Relaxed surfaces of SrNa2Li2Bi2 (R-3m)

Miller indices refer to the conventional cell with roughly a = 4.9 Å, c = 26.4 Å. A slab's termination, or an adsorbate's site, needn't be the most stable one. Unless it was free, the lattice is the bulk crystal's, which may come from another functional.

A (0001) slab (4 Bi, 4 Li, 4 Na and 2 Sr atoms), relaxed in r2SCAN+rVV10:
14
Lattice="4.9534 0 0 -2.4767 4.2897 0 0 0 31.9404" pbc="T T F"
Na 0 0 7.749
Bi 2.477 1.43 9.296
Li 0 2.86 9.275
Sr 0 0 11.415
Bi 0 2.86 13.51
Li 2.477 1.43 13.571
Na 0 0 15.122
Na 0 2.86 16.818
Bi 0 0 18.43
Li 2.477 1.43 18.37
Sr 0 2.86 20.526
Bi 2.477 1.43 22.644
Li 0 0 22.665
Na 0 2.86 24.192
